Relaxed surfaces of CoGa2Se4 (P-3m1)

Miller indices refer to the conventional cell with roughly a = 3.8 Å, c = 13.4 Å. A slab's termination, or an adsorbate's site, needn't be the most stable one. Unless it was free, the lattice is the bulk crystal's, which may come from another functional.

A (0001) slab (CoGa2Se4, net moment 1 μB), relaxed in r2SCAN+rVV10:
7
Lattice="3.7596 0 0 -1.8798 3.2559 0 0 0 23.3717" pbc="T T F"
Se 0 2.171 7.011
Ga 1.88 1.085 8.148
Se 1.88 1.085 10.509
Co 0 0 11.686
Se 0 2.171 12.863
Ga 0 2.171 15.224
Se 1.88 1.085 16.361
